Relaxed surfaces of Cu2ZrSn (Fm-3m)

Miller indices refer to the conventional cell with roughly a = 6.4 Å. A slab's termination, or an adsorbate's site, needn't be the most stable one. Unless it was free, the lattice is the bulk crystal's, which may come from another functional.

A (111) slab (16 Cu, 8 Sn and 8 Zr atoms), relaxed in r2SCAN with the first 14 atoms held:
32
Lattice="4.5293 0 0 0 7.845 0 0 0 29.7926" pbc="T T F"
Cu 0 0 12.123
Cu 2.265 3.922 12.123
Zr 0 2.615 13.047
Zr 2.265 6.537 13.047
Cu 2.265 1.307 13.972
Cu 0 5.23 13.972
Sn 0 0 14.896
Sn 2.265 3.922 14.896
Cu 0 2.615 15.821
Cu 2.265 6.537 15.821
Zr 2.265 1.307 16.745
Zr 0 5.23 16.745
Cu 0 0 17.67
Cu 2.265 3.922 17.67
Sn 0 2.613 7.727
Cu 2.265 1.292 8.384
Cu 2.265 6.574 8.418
Cu 0 5.261 8.477
Zr 2.265 4.022 9.33
Zr 0 7.804 9.36
Cu 0 2.669 10.389
Sn 2.265 1.268 11.137
Sn 0 5.282 11.194
Sn 2.265 6.486 18.598
Sn 0 2.655 18.656
Cu 2.265 1.254 19.404
Zr 2.265 3.963 20.433
Zr 0 7.745 20.463
Cu 2.265 6.507 21.315
Cu 0 2.631 21.409
Cu 0 5.194 21.375
Sn 2.265 1.31 22.066

A (111) slab (8 Cu, 4 Sn and 4 Zr atoms), relaxed in r2SCAN with the first 6 atoms held:
16
Lattice="4.5293 0 0 -2.2646 3.9225 0 0 0 28.8681" pbc="T T F"
Cu 0 0 12.123
Zr 0 2.615 13.047
Cu 2.265 1.307 13.972
Sn 0 0 14.896
Cu 0 2.615 15.821
Zr 2.265 1.307 16.745
Sn 0 2.615 7.634
Cu 2.265 1.307 8.01
Zr 0 0 9.233
Cu 0 2.615 10.346
Sn 2.265 1.307 11.13
Cu 0 0 17.694
Sn 0 2.615 18.582
Zr 0 0 20.411
Cu 0 2.615 21.181
Cu 2.265 1.307 21.264

A (110) slab (14 Cu, 7 Sn and 7 Zr atoms), relaxed in r2SCAN:
28
Lattice="4.5293 0 0 0 6.4054 0 0 0 28.5879" pbc="T T F"
Sn 0 3.203 7.291
Cu 2.265 1.52 7.378
Cu 2.265 4.886 7.378
Zr 0 0 7.733
Zr 2.265 3.203 9.673
Sn 2.265 0 9.781
Cu 0 1.73 9.815
Cu 0 4.675 9.815
Zr 0 0 12.023
Cu 2.265 1.636 11.999
Sn 0 3.203 12.05
Cu 2.265 4.769 11.999
Sn 2.265 0 14.294
Cu 0 1.607 14.294
Zr 2.265 3.203 14.294
Cu 0 4.798 14.294
Sn 0 3.203 16.538
Zr 0 0 16.564
Cu 2.265 1.636 16.589
Cu 2.265 4.769 16.589
Sn 2.265 0 18.807
Cu 0 1.73 18.773
Cu 0 4.675 18.773
Zr 2.265 3.203 18.915
Zr 0 0 20.855
Cu 2.265 1.52 21.209
Cu 2.265 4.886 21.209
Sn 0 3.203 21.297

A (331) slab (28 Cu, 14 Sn and 14 Zr atoms), relaxed in r2SCAN:
56
Lattice="4.5293 0 0 0 19.7427 0 0 0 25.2865" pbc="T T F"
Sn 0 2.955 7.665
Cu 2.265 1.517 8.041
Cu 0 11.323 8.1
Cu 0 8.497 8.336
Cu 2.265 12.681 8.289
Cu 2.265 18.236 8.529
Zr 0 0.01 8.605
Cu 0 5.46 8.64
Zr 2.265 9.992 8.644
Sn 2.265 6.967 8.659
Sn 0 16.636 8.822
Cu 2.265 15.115 9.041
Zr 2.265 4.033 9.594
Zr 0 13.552 9.557
Cu 0 2.23 10.222
Sn 2.265 0.53 10.564
Sn 0 10.44 10.608
Zr 0 7.221 10.925
Cu 2.265 8.72 11.021
Cu 0 18.556 11.036
Zr 2.265 17.113 11.139
Cu 0 15.554 11.61
Cu 2.265 5.919 11.666
Sn 2.265 13.999 11.708
Sn 0 4.299 11.787
Cu 2.265 2.709 12.155
Cu 0 12.628 12.228
Zr 0 1.039 12.643
Zr 2.265 10.91 12.643
Cu 0 9.193 13.059
Cu 2.265 19.112 13.131
Sn 0 17.522 13.5
Sn 2.265 7.822 13.578
Cu 2.265 15.902 13.621
Cu 0 6.267 13.677
Zr 2.265 4.708 14.147
Cu 0 3.265 14.251
Cu 2.265 13.101 14.265
Zr 0 14.6 14.362
Sn 2.265 1.548 14.722
Sn 0 11.38 14.678
Cu 0 19.591 15.065
Zr 0 8.269 15.729
Zr 2.265 17.788 15.693
Cu 2.265 6.706 16.246
Sn 0 5.185 16.465
Zr 2.265 11.829 16.643
Sn 2.265 14.854 16.628
Cu 0 16.361 16.646
Zr 0 2.068 16.682
Cu 2.265 3.585 16.758
Cu 2.265 9.14 16.998
Cu 0 13.324 16.951
Cu 2.265 0.561 17.246
Cu 0 10.498 17.186
Sn 0 18.866 17.622

A (210) slab (32 Cu, 16 Sn and 16 Zr atoms), relaxed in r2SCAN with the first 20 atoms held:
64
Lattice="7.845 0 0 -2.615 11.6946 0 0 0 26.4583" pbc="T T F"
Sn 2.615 2.339 11.797
Zr 3.922 5.263 11.797
Sn 5.23 8.186 11.797
Zr -1.307 11.11 11.797
Cu 0 1.754 12.513
Cu 1.307 4.678 12.513
Cu 2.615 7.601 12.513
Cu 3.922 10.525 12.513
Zr 5.23 1.169 13.229
Sn 6.537 4.093 13.229
Zr 0 7.017 13.229
Sn 1.307 9.94 13.229
Cu 2.615 0.585 13.945
Cu 3.922 3.508 13.945
Cu 5.23 6.432 13.945
Cu -1.307 9.356 13.945
Sn 0 0 14.661
Zr 1.307 2.924 14.661
Sn 2.615 5.847 14.661
Zr 3.922 8.771 14.661
Sn 1.136 2.728 7.634
Cu 3.969 9.099 8.047
Zr -2.534 11.579 8
Cu 6.379 2.213 8.267
Cu 2.651 11.353 8.314
Cu -0.014 5.406 8.413
Cu 1.381 8.073 8.4
Sn 5.232 4.718 8.723
Sn 0.146 10.464 8.687
Zr 3.787 1.895 9.008
Cu 2.532 4.477 9.105
Cu 3.655 6.879 9.118
Zr -1.477 7.758 9.154
Cu 1.356 1.133 9.843
Zr 2.883 9.344 10.281
Zr 0.077 3.524 10.397
Sn 1.308 6.468 10.421
Sn 6.51 0.611 10.471
Cu 5.286 3 11.032
Cu 0.172 8.927 11.014
Cu 1.301 11.564 10.983
Cu 6.499 5.774 11.051
Cu 6.53 2.567 15.442
Cu 1.342 8.296 15.437
Cu 2.565 11.052 15.42
Cu -0.066 5.151 15.466
Sn -1.255 7.583 15.973
Sn 3.952 1.798 16.09
Zr 5.049 4.888 16.134
Zr -0.057 10.591 16.071
Cu 5.153 9.956 16.644
Zr 6.682 0.618 17.385
Cu 1.651 1.344 17.404
Cu 2.746 3.776 17.398
Zr 1.615 6.352 17.364
Sn 2.517 9.384 17.733
Sn 0.071 3.534 17.755
Cu 5.272 3.025 18.026
Cu 3.941 0.05 18.062
Cu -1.088 5.96 18.107
Cu -0.016 8.482 18.163
Cu 4.196 5.486 18.414
Zr 5.107 8.092 18.445
Sn -1.384 10.817 18.841
